Relaxed point defects in MgTeO4 (P2/c)

Each is one defect in a periodic cell, named by the atoms that it adds and removes. Nearby atoms may have rearranged, and its site needn't be the most stable one. Unless it was free, the lattice is the bulk crystal's, which may come from another functional.

One interstitial Mg atom (Mg17O64Te16, charge +2), loosely relaxed in r2SCAN:
97
Lattice="9.3779 -5.5994 0.0005 -9.3779 -5.5994 -0.0005 0.5466 -5.5994 -10.0605" pbc="T T T"
O -2.831 -14.565 -9.71
O 1.85 -14.565 -9.717
O 1.858 -8.958 -9.74
O -2.861 -8.943 -9.721
O 1.644 -11.862 -9.602
O -3.026 -11.84 -9.649
O 6.344 -11.846 -9.58
O 1.655 -6.26 -9.585
Te -1.851 -13.01 -8.855
Mg 0.512 -15.932 -8.795
Te 2.83 -13.027 -8.814
Mg -4.229 -10.333 -8.831
Mg 0.505 -10.319 -8.832
Mg 5.156 -10.318 -8.794
Te -1.867 -7.409 -8.768
Te 2.828 -7.444 -8.813
O -5.374 -11.859 -8.042
O 4.015 -11.861 -8.028
O -0.684 -11.847 -8.046
O -0.692 -6.238 -7.976
O -0.856 -14.543 -7.902
O -5.565 -8.966 -7.913
O -0.886 -8.965 -7.916
O 3.802 -8.958 -7.89
O 6.407 -7.772 -7.253
O 1.741 -13.38 -7.222
O -2.965 -7.807 -7.196
O 1.721 -7.784 -7.218
O -3.177 -10.526 -7.119
O 1.506 -10.483 -7.091
O 6.227 -10.488 -7.063
O 1.484 -4.869 -7.037
Te 7.392 -9.247 -6.372
Mg 0.376 -12.036 -6.316
Te -1.982 -9.373 -6.345
Te -6.655 -9.3 -6.329
Te 2.68 -9.303 -6.314
Mg 0.355 -6.457 -6.282
Mg -4.343 -6.443 -6.29
Mg 5.004 -6.432 -6.311
O -5.516 -10.499 -5.522
O -0.823 -10.537 -5.521
O 3.856 -10.504 -5.547
O -1.049 -13.37 -5.387
O -1.027 -7.867 -5.374
O -5.683 -7.796 -5.372
O 3.671 -7.814 -5.362
O -0.892 -4.847 -5.395
O -3.117 -9.068 -4.729
O 1.591 -8.982 -4.7
O 6.283 -9.022 -4.685
O -7.771 -8.935 -4.746
O 1.402 -11.871 -4.574
O 1.383 -6.29 -4.577
O 6.04 -6.29 -4.574
O -3.272 -6.351 -4.508
Mg -4.516 -10.36 -3.771
Mg 0.251 -10.359 -3.795
Mg 4.606 -10.289 -3.759
Te -2.133 -7.677 -3.782
Te -6.814 -7.463 -3.793
Te 2.552 -7.466 -3.777
Te 7.244 -7.409 -3.781
Mg -2.126 -4.942 -3.78
Mg 0.521 -4.685 -3.815
O -0.992 -6.357 -3.055
O -0.928 -11.889 -2.992
O -5.646 -6.289 -2.991
O 3.714 -6.274 -2.994
O -5.856 -8.981 -2.87
O -1.172 -3.421 -2.877
O -1.151 -9.072 -2.838
O 3.507 -8.941 -2.825
O -3.241 -7.868 -2.191
O 1.422 -7.799 -2.197
O 6.158 -7.772 -2.176
O -3.37 -4.85 -2.168
O 1.441 -2.214 -2.209
O 1.251 -10.501 -2.044
O 1.257 -4.904 -2.023
O 5.935 -4.939 -2.044
Mg -4.618 -6.454 -1.284
Mg 0.078 -6.443 -1.279
Te 2.433 -3.703 -1.256
Mg 0.107 -0.833 -1.255
Te -2.282 -9.373 -1.222
Te 2.392 -9.304 -1.241
Mg 4.735 -6.434 -1.249
Te -2.28 -3.647 -1.192
O -5.747 -4.869 -0.528
O -1.113 -4.887 -0.501
O 3.606 -4.882 -0.475
O -1.089 -10.527 -0.446
O -5.988 -7.782 -0.35
O -1.301 -7.808 -0.369
O 3.372 -7.781 -0.347
O -1.296 -2.171 -0.311

One interstitial Te atom (Mg16O64Te17, charge +6), loosely relaxed in r2SCAN:
97
Lattice="9.3779 -5.5994 0.0005 -9.3779 -5.5994 -0.0005 0.5466 -5.5994 -10.0605" pbc="T T T"
O 1.835 -14.561 -9.699
O -2.839 -14.544 -9.694
O -3.031 -11.79 -9.722
O 1.84 -8.957 -9.721
O -2.896 -8.908 -9.712
O 1.631 -11.853 -9.56
O 6.363 -11.811 -9.573
O 1.655 -6.254 -9.547
Te -1.858 -12.937 -8.913
Mg 0.55 -15.931 -8.765
Te 2.823 -13.022 -8.806
Mg -4.283 -10.331 -8.846
Mg 0.541 -10.307 -8.81
Mg 5.107 -10.308 -8.798
Te 2.822 -7.453 -8.805
Te -1.873 -7.34 -8.698
O -5.389 -11.852 -8.064
O 4.014 -11.854 -8.048
O -0.716 -11.809 -8.036
O -0.833 -14.506 -7.9
O -5.569 -8.961 -7.908
O 3.807 -8.956 -7.887
O -0.891 -8.946 -7.918
O -0.702 -6.192 -7.889
O 6.36 -7.741 -7.294
O 1.746 -13.377 -7.215
O -3.211 -10.563 -7.153
O -2.971 -7.813 -7.159
O 1.731 -7.8 -7.207
O 1.482 -10.473 -7.069
O 6.234 -10.518 -7.056
O 1.429 -4.856 -6.98
Te 7.333 -9.184 -6.5
Te -1.995 -9.443 -6.4
Mg 0.42 -12.031 -6.33
Te -6.66 -9.298 -6.34
Te 2.687 -9.313 -6.328
Mg -4.437 -6.493 -6.337
Mg 0.45 -6.54 -6.302
Mg 4.909 -6.416 -6.334
O 3.859 -10.537 -5.589
O -0.879 -10.591 -5.484
O -5.573 -10.52 -5.504
O 8.234 -7.809 -5.364
O -1.044 -7.923 -5.332
O -5.675 -7.819 -5.348
O 3.689 -7.846 -5.339
O -0.975 -4.857 -5.301
O -3.184 -9.136 -4.763
O -7.808 -8.889 -4.788
O 1.634 -9.012 -4.682
O 1.417 -11.867 -4.574
O 6.211 -9.171 -4.634
O 1.338 -6.348 -4.554
O 5.956 -6.3 -4.586
O -3.204 -6.364 -4.486
Mg 0.339 -10.356 -3.804
Mg 4.297 -10.286 -3.762
Te -2.137 -7.93 -3.773
Te -6.835 -7.487 -3.789
Te 2.555 -7.482 -3.76
Te 7.239 -7.258 -3.775
Te -2.141 -4.959 -3.775
Mg 0.792 -4.686 -3.781
Mg -4.614 -10.355 -3.746
O -1.073 -6.362 -3.069
O -0.855 -11.9 -2.965
O -5.618 -6.351 -2.996
O 3.684 -6.265 -2.975
O -5.91 -9.013 -2.865
O -1.109 -3.576 -2.918
O -1.089 -9.137 -2.787
O 3.529 -8.884 -2.758
O -3.308 -4.859 -2.251
O -3.234 -7.921 -2.219
O 1.396 -7.818 -2.201
O 6.245 -7.811 -2.186
O 1.409 -2.249 -2.209
O 5.98 -4.992 -2.065
O 1.296 -10.519 -2.045
O 1.242 -4.94 -1.957
Te -2.283 -9.44 -1.153
Te 2.38 -9.294 -1.205
Mg -4.73 -6.54 -1.247
Mg 0.159 -6.493 -1.21
Mg 4.68 -6.431 -1.218
Te 2.414 -3.716 -1.22
Mg 0.189 -0.817 -1.216
Te -2.233 -3.588 -1.054
O -5.709 -4.854 -0.571
O -1.135 -4.921 -0.492
O 3.619 -4.874 -0.477
O -1.068 -10.562 -0.398
O -1.307 -7.811 -0.392
O 3.355 -7.776 -0.333
O 3.366 -2.201 -0.342
O -1.261 -2.144 -0.258

One interstitial Te atom (Mg16O64Te17, charge +4), loosely relaxed in r2SCAN:
97
Lattice="9.3779 -5.5994 0.0005 -9.3779 -5.5994 -0.0005 0.5466 -5.5994 -10.0605" pbc="T T T"
O -2.909 -14.508 -9.797
O 1.831 -14.562 -9.727
O -3.034 -11.754 -9.738
O -2.888 -8.898 -9.69
O 1.833 -8.943 -9.733
O 1.607 -11.859 -9.589
O 6.359 -11.813 -9.616
O 1.641 -6.243 -9.547
Te -1.839 -12.912 -8.969
Mg 5.058 -10.297 -8.887
Mg 0.538 -15.901 -8.8
Te 2.795 -13.026 -8.831
Mg -4.262 -10.331 -8.845
Mg 0.523 -10.309 -8.801
Te 2.809 -7.442 -8.797
Te -1.886 -7.321 -8.705
O -0.843 -14.458 -8.234
O -5.388 -11.852 -8.053
O -0.715 -11.782 -8.053
O 3.969 -11.848 -8.092
O -5.579 -8.962 -7.937
O 3.777 -8.955 -7.906
O -0.881 -8.899 -7.898
O -0.74 -6.138 -7.867
O 6.426 -7.765 -7.393
O 1.735 -13.373 -7.227
O 6.063 -10.551 -7.246
O -3.197 -10.536 -7.151
O -2.986 -7.788 -7.167
O 1.721 -7.78 -7.191
O 1.471 -10.479 -7.068
O 1.423 -4.83 -6.995
Te 7.389 -9.365 -6.719
Te -1.995 -9.398 -6.391
Te -6.648 -9.283 -6.354
Mg 5.003 -6.459 -6.352
Mg -4.425 -6.425 -6.392
Mg 0.339 -12.05 -6.292
Te 2.678 -9.323 -6.324
Mg 0.414 -6.49 -6.241
O 3.843 -10.543 -5.574
O -5.55 -10.51 -5.537
O -0.869 -10.533 -5.49
O 3.728 -7.879 -5.355
O -5.651 -7.781 -5.383
O -1.052 -7.887 -5.327
O -1.037 -13.297 -5.222
O -0.666 -5.029 -4.963
O -3.192 -9.091 -4.78
O -7.763 -8.857 -4.796
O 1.638 -9.021 -4.678
O 1.428 -11.83 -4.574
O 1.446 -6.377 -4.568
O 5.955 -6.295 -4.573
O -3.154 -6.28 -4.494
O 6.239 -9.169 -4.446
Mg -4.586 -10.367 -3.77
Mg 0.297 -10.359 -3.786
Mg 4.486 -10.252 -3.793
Te -2.167 -7.858 -3.777
Te 2.611 -7.524 -3.767
Te -6.804 -7.439 -3.813
Te 7.272 -7.263 -3.793
Mg 0.915 -4.712 -3.817
Te -2.009 -4.915 -3.742
O -5.587 -6.302 -3.018
O 3.711 -6.284 -2.983
O -0.92 -11.822 -2.894
O -5.909 -8.997 -2.893
O -1.138 -6.425 -2.912
O -1.142 -9.123 -2.823
O 3.559 -8.931 -2.774
O -1.075 -3.527 -2.763
O -3.315 -7.941 -2.271
O 1.429 -7.825 -2.212
O -3.24 -4.878 -2.196
O 1.432 -2.205 -2.223
O 6.258 -7.772 -2.141
O 5.951 -4.982 -2.082
O 1.289 -10.516 -2.042
O 1.242 -4.92 -1.969
Mg -4.692 -6.524 -1.27
Mg 4.715 -6.445 -1.251
Te -2.314 -9.423 -1.185
Te 2.396 -9.304 -1.224
Mg 0.133 -6.477 -1.236
Te 2.405 -3.679 -1.245
Mg 0.152 -0.799 -1.222
Te -2.226 -3.566 -1.049
O -5.717 -4.865 -0.556
O -1.358 -7.754 -0.511
O 3.587 -4.88 -0.534
O -1.087 -10.536 -0.424
O 3.354 -7.782 -0.351
O -1.121 -4.884 -0.445
O -6.018 -7.777 -0.346
O -1.253 -2.121 -0.216

One interstitial Te atom (Mg16O64Te17, charge +5, atomic moments summing to 0.9 μB), loosely relaxed in r2SCAN:
97
Lattice="9.3779 -5.5994 0.0005 -9.3779 -5.5994 -0.0005 0.5466 -5.5994 -10.0605" pbc="T T T"
O -2.86 -14.551 -9.72
O 1.839 -14.56 -9.7
O -3.044 -11.811 -9.715
O 1.846 -8.961 -9.72
O -2.863 -8.94 -9.659
O 1.632 -11.853 -9.564
O 6.368 -11.827 -9.565
O 1.66 -6.25 -9.551
Te -1.87 -12.961 -8.908
Mg 0.536 -15.932 -8.766
Te 2.823 -13.021 -8.807
Mg -4.269 -10.332 -8.844
Mg 0.52 -10.314 -8.808
Mg 5.127 -10.315 -8.801
Te 2.823 -7.452 -8.805
Te -1.862 -7.363 -8.704
O -5.393 -11.849 -8.059
O -0.869 -14.538 -7.95
O 4.014 -11.853 -8.047
O -0.722 -11.827 -8.045
O -5.573 -8.96 -7.908
O -0.872 -8.952 -7.89
O 3.801 -8.961 -7.89
O -0.689 -6.212 -7.896
O 6.338 -7.764 -7.311
O 1.739 -13.374 -7.219
O -3.205 -10.558 -7.156
O -2.96 -7.813 -7.153
O 1.731 -7.791 -7.203
O 1.468 -10.474 -7.068
O 6.258 -10.533 -7.087
O 1.42 -4.848 -6.983
Te 7.34 -9.191 -6.486
Te -1.994 -9.44 -6.39
Mg 0.386 -12.053 -6.332
Te -6.67 -9.29 -6.341
Te 2.677 -9.315 -6.331
Mg -4.415 -6.48 -6.338
Mg 0.433 -6.528 -6.286
Mg 4.922 -6.408 -6.331
O 3.832 -10.55 -5.592
O -0.879 -10.595 -5.479
O -5.585 -10.511 -5.51
O 8.275 -7.831 -5.479
O -5.682 -7.807 -5.354
O -1.031 -7.934 -5.326
O 3.691 -7.846 -5.338
O -0.95 -4.887 -5.287
O -3.187 -9.119 -4.768
O -7.802 -8.89 -4.776
O 6.177 -9.295 -4.701
O 1.625 -8.995 -4.687
O 1.4 -11.867 -4.576
O 5.954 -6.159 -4.62
O -3.192 -6.388 -4.491
O 1.344 -6.327 -4.543
Mg -4.623 -10.337 -3.751
Mg 0.346 -10.337 -3.798
Mg 4.348 -10.265 -3.781
Te -2.139 -7.92 -3.775
Te -6.837 -7.472 -3.791
Te 2.558 -7.471 -3.759
Te 7.239 -7.129 -3.773
Te -2.138 -4.959 -3.776
Mg 0.752 -4.665 -3.767
O -1.086 -6.389 -3.059
O -5.623 -6.327 -3.007
O 3.7 -6.267 -2.973
O -0.854 -11.757 -2.928
O -5.903 -8.995 -2.863
O -1.09 -9.119 -2.783
O 3.522 -8.89 -2.772
O -1.077 -3.696 -2.847
O -3.326 -4.889 -2.262
O -3.248 -7.933 -2.225
O 1.403 -7.809 -2.196
O 1.408 -2.247 -2.211
O 6.202 -7.833 -2.069
O 5.98 -4.997 -2.07
O 1.308 -10.511 -2.038
O 1.268 -4.951 -1.956
Mg -4.712 -6.528 -1.264
Te -2.285 -9.439 -1.161
Te 2.392 -9.29 -1.204
Mg 0.136 -6.481 -1.212
Mg 4.714 -6.454 -1.217
Te 2.424 -3.716 -1.218
Mg 0.177 -0.808 -1.218
Te -2.241 -3.592 -1.061
O -5.699 -4.848 -0.566
O -1.159 -4.934 -0.462
O 3.633 -4.875 -0.481
O -1.074 -10.558 -0.394
O -1.319 -7.813 -0.398
O -6.01 -7.791 -0.347
O 3.362 -7.774 -0.331
O -1.238 -2.165 -0.239

One interstitial Te atom (Mg16O64Te17, charge +3, atomic moments summing to 0.9 μB), loosely relaxed in r2SCAN:
97
Lattice="9.3779 -5.5994 0.0005 -9.3779 -5.5994 -0.0005 0.5466 -5.5994 -10.0605" pbc="T T T"
O -2.906 -14.488 -9.805
O -3.009 -11.724 -9.757
O 1.842 -14.567 -9.72
O 1.849 -8.942 -9.731
O 1.625 -11.864 -9.578
O 6.363 -11.781 -9.602
O 1.645 -6.245 -9.553
O -2.906 -8.843 -9.502
Te -1.827 -12.902 -8.973
Mg 5.074 -10.297 -8.879
Mg 0.534 -15.901 -8.803
Te 2.81 -13.032 -8.822
Mg -4.256 -10.318 -8.831
Mg 0.542 -10.304 -8.78
Te 2.819 -7.44 -8.803
Te -1.898 -7.302 -8.674
O -0.83 -14.44 -8.253
O -5.376 -11.85 -8.057
O 3.985 -11.856 -8.078
O -0.709 -11.772 -8.046
O -5.573 -8.965 -7.927
O -0.851 -8.882 -7.855
O 3.783 -8.95 -7.902
O -0.739 -6.115 -7.854
O 6.428 -7.749 -7.413
O 1.736 -13.377 -7.222
O 6.06 -10.53 -7.227
O 1.726 -7.771 -7.194
O -3.186 -10.528 -7.144
O 1.487 -10.48 -7.057
O -2.955 -7.759 -7.098
O 1.426 -4.837 -7.001
Te 7.404 -9.347 -6.716
Te -1.976 -9.4 -6.378
Te -6.652 -9.291 -6.35
Mg 5.024 -6.455 -6.352
Mg -4.411 -6.423 -6.371
Mg 0.327 -12.054 -6.288
Te 2.681 -9.309 -6.317
Mg 0.399 -6.491 -6.228
O 3.836 -10.536 -5.566
O -5.545 -10.513 -5.542
O -0.85 -10.54 -5.488
O 3.713 -7.858 -5.355
O -5.665 -7.792 -5.381
O -1.009 -7.916 -5.306
O -1.048 -13.286 -5.248
O -0.728 -5.081 -5.014
O -3.168 -9.11 -4.769
O -7.771 -8.882 -4.79
O 1.629 -9.004 -4.676
O 1.421 -11.843 -4.58
O -3.139 -6.345 -4.572
O 1.433 -6.335 -4.55
O 5.985 -6.278 -4.603
O 6.215 -9.171 -4.531
Mg -4.564 -10.381 -3.782
Mg 0.289 -10.377 -3.779
Mg 4.474 -10.256 -3.778
Te -2.15 -7.86 -3.779
Te -6.82 -7.455 -3.813
Te 2.596 -7.497 -3.763
Te 7.266 -7.291 -3.789
Te -2.069 -4.918 -3.766
Mg 0.788 -4.676 -3.796
O -5.624 -6.31 -3.024
O 3.714 -6.276 -2.98
O -0.906 -11.84 -2.91
O -5.901 -8.998 -2.894
O -1.138 -6.42 -2.929
O -1.075 -3.555 -2.868
O -1.132 -9.128 -2.815
O 3.537 -8.923 -2.782
O -3.364 -5.026 -2.371
O -3.309 -7.946 -2.278
O 1.423 -7.815 -2.202
O 6.225 -7.723 -2.22
O 1.423 -2.223 -2.221
O 5.949 -4.966 -2.079
O 1.286 -10.52 -2.029
O 1.266 -4.929 -1.977
Mg -4.662 -6.512 -1.307
Mg 4.753 -6.447 -1.262
Te -2.309 -9.412 -1.191
Te 2.395 -9.302 -1.224
Mg 0.129 -6.455 -1.23
Te 2.418 -3.685 -1.248
Mg 0.113 -0.823 -1.216
Te -2.279 -3.636 -0.961
O -5.697 -4.85 -0.561
O -1.353 -7.744 -0.522
O 3.598 -4.879 -0.527
O -1.087 -10.529 -0.427
O -6.009 -7.768 -0.356
O 3.361 -7.779 -0.351
O -1.041 -4.909 -0.412
O -1.288 -2.124 -0.169

O in place of one Mg atom (Mg15O65Te16, charge +2), loosely relaxed in r2SCAN:
96
Lattice="9.3779 -5.5994 0.0005 -9.3779 -5.5994 -0.0005 0.5466 -5.5994 -10.0605" pbc="T T T"
O -2.851 -9.024 -9.777
O -2.867 -14.574 -9.734
O 1.883 -14.552 -9.744
O 1.834 -8.946 -9.689
O -3.043 -11.893 -9.572
O 1.652 -11.867 -9.584
O 6.369 -11.881 -9.59
O 1.424 -6.324 -9.533
Te -1.922 -7.576 -8.904
Te -1.869 -13.083 -8.773
Te 2.828 -13.084 -8.838
Mg -4.226 -10.353 -8.816
Mg 0.48 -10.371 -8.804
Mg 5.185 -10.355 -8.794
O 0.479 -5.535 -8.809
Te 2.879 -7.576 -8.705
O -0.465 -6.32 -8.079
O -5.41 -11.88 -8.021
O -0.69 -11.87 -8.027
O 4.001 -11.893 -8.038
O -0.931 -14.552 -7.862
O -5.555 -8.976 -7.875
O -0.875 -8.945 -7.92
O 3.81 -9.023 -7.831
O -2.907 -7.739 -7.25
O 1.726 -13.429 -7.21
O 1.712 -7.819 -7.184
O 6.359 -7.786 -7.197
O -3.17 -10.462 -7.09
O 1.508 -10.51 -7.056
O 6.218 -10.521 -7.08
O 1.671 -5.043 -6.893
Mg 0.338 -12.068 -6.291
Te -6.642 -9.264 -6.277
Te -1.983 -9.307 -6.287
Te 7.375 -9.312 -6.306
Mg -4.344 -6.426 -6.301
Mg 5.045 -6.434 -6.277
Te 2.669 -9.359 -6.221
Mg 0.384 -6.428 -6.184
O -5.447 -10.457 -5.514
O -0.808 -10.488 -5.525
O 3.864 -10.527 -5.481
O -0.812 -4.897 -5.528
O -5.698 -7.77 -5.355
O -1.018 -7.782 -5.393
O 3.642 -7.812 -5.356
O 8.343 -7.798 -5.372
O -7.768 -8.957 -4.678
O -3.106 -8.952 -4.723
O 1.56 -8.975 -4.669
O 6.265 -8.985 -4.7
O -3.311 -6.263 -4.574
O 6.052 -6.266 -4.557
O 1.365 -11.862 -4.546
O 1.385 -6.269 -4.501
Mg -4.485 -10.324 -3.775
Mg 0.194 -10.309 -3.769
Mg 4.894 -10.344 -3.773
Te 7.223 -7.466 -3.811
Te -6.83 -7.436 -3.763
Te -2.138 -7.435 -3.79
Mg 0.216 -4.711 -3.78
Te 2.566 -7.465 -3.738
O -0.975 -11.868 -3.049
O -5.657 -6.265 -2.976
O -0.954 -6.263 -3.003
O 3.737 -6.266 -2.99
O -1.201 -8.957 -2.871
O -1.149 -3.375 -2.878
O -5.862 -8.953 -2.827
O 3.521 -8.986 -2.845
O -3.269 -7.767 -2.197
O 1.445 -7.799 -2.178
O 6.149 -7.812 -2.192
O 1.428 -2.182 -2.156
O -3.452 -4.929 -2.066
O 1.22 -10.495 -2.018
O 1.218 -4.888 -2.024
O 5.853 -4.853 -2.032
Mg 0.025 -0.828 -1.366
Te -2.328 -9.258 -1.272
Mg 0.074 -6.47 -1.258
Mg 4.745 -6.436 -1.27
Te -2.256 -3.762 -1.326
Te 2.393 -3.707 -1.263
Te 2.411 -9.311 -1.236
Mg -4.624 -6.424 -1.248
O -1.272 -10.646 -0.661
O -5.808 -4.922 -0.469
O -1.096 -4.912 -0.49
O 3.58 -4.862 -0.458
O 3.432 -7.787 -0.352
O -1.3 -2.221 -0.363
O -1.314 -7.831 -0.339
O 3.318 -2.142 -0.299

O in place of one Mg atom (Mg15O65Te16, charge -2), loosely relaxed in r2SCAN:
96
Lattice="9.3779 -5.5994 0.0005 -9.3779 -5.5994 -0.0005 0.5466 -5.5994 -10.0605" pbc="T T T"
O 0.162 -15.997 -9.893
O 1.927 -14.505 -9.737
O 1.9 -9.067 -9.71
O -2.835 -9.022 -9.723
O 6.465 -8.949 -9.692
O 6.261 -11.952 -9.578
O -3.02 -11.88 -9.577
O 1.659 -11.869 -9.58
O 1.809 -6.385 -9.584
Te -1.872 -13.08 -8.757
Te 2.845 -13.067 -8.82
Mg -4.212 -10.369 -8.773
Mg 0.49 -10.363 -8.799
Mg 5.179 -10.381 -8.805
Te -1.898 -7.492 -8.791
Te 2.915 -7.521 -8.776
O -5.285 -11.943 -7.988
O -0.683 -11.88 -8.01
O 3.998 -11.876 -8.007
O -0.797 -6.349 -7.967
O -0.91 -9.05 -7.882
O -5.542 -8.973 -7.871
O 3.827 -9.039 -7.851
O -0.942 -14.537 -7.826
O 1.756 -13.382 -7.201
O -3.023 -7.873 -7.202
O 1.753 -7.843 -7.191
O 6.364 -7.785 -7.158
O 1.509 -10.524 -7.051
O -3.162 -10.544 -7.049
O 6.169 -10.506 -7.044
O 1.582 -4.929 -7.047
Mg 0.376 -6.348 -6.415
Mg 0.353 -12.07 -6.287
Te -6.683 -9.335 -6.306
Te -1.995 -9.341 -6.292
Te 2.678 -9.339 -6.268
Te 7.364 -9.32 -6.287
Mg -4.355 -6.464 -6.286
Mg 5.046 -6.45 -6.247
O -5.472 -10.487 -5.506
O -0.819 -10.511 -5.483
O 3.853 -10.521 -5.483
O -0.836 -4.897 -5.495
O -1.023 -7.793 -5.401
O -5.716 -7.806 -5.347
O 3.661 -7.826 -5.346
O 8.356 -7.794 -5.337
O -7.796 -8.979 -4.678
O -3.109 -8.973 -4.707
O 1.572 -9.006 -4.678
O 6.274 -8.98 -4.669
O -3.31 -6.269 -4.569
O 1.354 -6.306 -4.578
O 1.373 -11.888 -4.543
O 6.078 -6.281 -4.52
Mg 0.199 -10.355 -3.75
Mg -4.516 -10.338 -3.801
Mg 4.892 -10.34 -3.764
Te -6.836 -7.48 -3.762
Te -2.11 -7.451 -3.819
Te 2.526 -7.473 -3.775
Te 7.268 -7.462 -3.755
Mg 0.22 -4.752 -3.787
O -0.933 -11.895 -2.95
O -5.653 -6.291 -2.988
O -0.965 -6.268 -2.992
O 3.713 -6.291 -3.015
O -5.865 -8.998 -2.857
O -1.197 -8.952 -2.885
O 3.516 -8.982 -2.846
O -1.158 -3.395 -2.842
O 1.436 -7.793 -2.185
O 6.147 -7.803 -2.169
O -3.301 -7.735 -2.233
O 1.259 -10.481 -2.051
O 1.24 -4.916 -2.053
O 5.789 -4.863 -2.079
O 1.456 -2.204 -2.15
O -3.447 -4.899 -2.039
Te -2.447 -9.233 -1.31
Mg 4.745 -6.452 -1.28
Te 2.425 -9.306 -1.226
Mg 0.067 -6.469 -1.241
Mg -4.637 -6.425 -1.239
Te -2.26 -3.731 -1.246
Te 2.421 -3.747 -1.246
Mg 0.142 -0.767 -1.122
O 7.861 -5.134 -0.579
O 3.585 -4.951 -0.477
O -5.764 -4.9 -0.471
O -1.087 -4.924 -0.479
O 3.447 -7.781 -0.368
O -1.348 -7.815 -0.329
O 3.466 -2.287 -0.345
O -1.304 -2.233 -0.322

O in place of one Mg atom (Mg15O65Te16, charge -4), loosely relaxed in r2SCAN:
96
Lattice="9.3779 -5.5994 0.0005 -9.3779 -5.5994 -0.0005 0.5466 -5.5994 -10.0605" pbc="T T T"
O 1.834 -14.486 -9.849
O -2.876 -9.007 -9.752
O -2.865 -14.575 -9.735
O 1.677 -11.815 -9.668
O 1.851 -8.998 -9.699
O 1.744 -6.298 -9.7
O -2.992 -11.866 -9.638
O 6.265 -11.911 -9.625
Te -1.87 -13.073 -8.798
Te 2.782 -13.061 -8.828
Mg 0.501 -10.357 -8.817
Mg 5.128 -10.354 -8.812
Mg -4.23 -10.344 -8.822
Te -1.941 -7.485 -8.824
Te 2.804 -7.393 -8.759
O -5.127 -12.038 -8.106
O 4.003 -11.878 -8.055
O -0.713 -11.863 -8.032
O -5.57 -8.975 -8.036
O -0.81 -6.353 -8.034
O -0.957 -14.543 -7.86
O -0.943 -9.044 -7.914
O 3.772 -9.008 -7.863
O 0.995 -4.766 -7.483
O 1.675 -13.234 -7.353
O 1.613 -7.979 -7.254
O -3.047 -7.861 -7.208
O 6.363 -7.799 -7.193
O 2.174 -5.68 -7.25
O 1.489 -10.556 -7.067
O -3.145 -10.538 -7.107
O 6.154 -10.515 -7.061
Mg 0.314 -6.36 -6.427
Mg 0.384 -12.092 -6.313
Te -6.688 -9.518 -6.335
Te 2.652 -9.36 -6.313
Te -2.009 -9.329 -6.311
Te 7.351 -9.326 -6.31
Mg -4.438 -6.493 -6.277
Mg 5.076 -6.452 -6.273
O -5.302 -10.549 -5.491
O -0.832 -10.501 -5.511
O 3.851 -10.492 -5.499
O -0.876 -4.902 -5.476
O -1.04 -7.787 -5.405
O 3.613 -7.791 -5.421
O 8.328 -7.794 -5.375
O -5.712 -7.742 -5.256
O -3.098 -8.984 -4.7
O 1.553 -8.974 -4.715
O 6.251 -8.985 -4.692
O 1.364 -11.807 -4.552
O -3.319 -6.279 -4.562
O 1.35 -6.248 -4.617
O 6.086 -6.289 -4.529
O 1.421 -3.267 -4.43
Mg 4.851 -10.371 -3.765
Mg -4.506 -10.302 -3.766
Mg 0.205 -10.347 -3.782
Te -6.879 -7.465 -3.779
Te -2.133 -7.464 -3.798
Te 7.258 -7.478 -3.774
Te 2.523 -7.444 -3.826
Mg 0.22 -4.706 -3.764
O -0.949 -11.899 -2.981
O -5.693 -6.267 -2.958
O -0.962 -6.276 -3.005
O 3.707 -6.277 -3.034
O -1.173 -8.969 -2.884
O 3.504 -8.964 -2.898
O -1.183 -3.398 -2.852
O -5.856 -8.963 -2.793
O 1.423 -7.761 -2.261
O -3.245 -7.798 -2.204
O 6.117 -7.809 -2.191
O 1.23 -10.446 -2.068
O -3.46 -4.915 -2.057
O 5.878 -4.876 -2.063
O 1.461 -2.121 -2.075
O 1.222 -4.874 -2.026
Te -2.283 -9.333 -1.257
Te 2.412 -9.276 -1.263
Mg -4.67 -6.475 -1.25
Mg 0.084 -6.441 -1.27
Mg 4.707 -6.413 -1.291
Te -2.291 -3.729 -1.269
Te 2.391 -3.675 -1.23
Mg 0.057 -0.752 -1.188
O -1.181 -10.544 -0.529
O -5.769 -4.876 -0.52
O -1.111 -4.906 -0.493
O 3.573 -4.894 -0.488
O -1.33 -7.791 -0.357
O 3.4 -7.752 -0.422
O -1.35 -2.224 -0.355
O 3.417 -2.244 -0.287
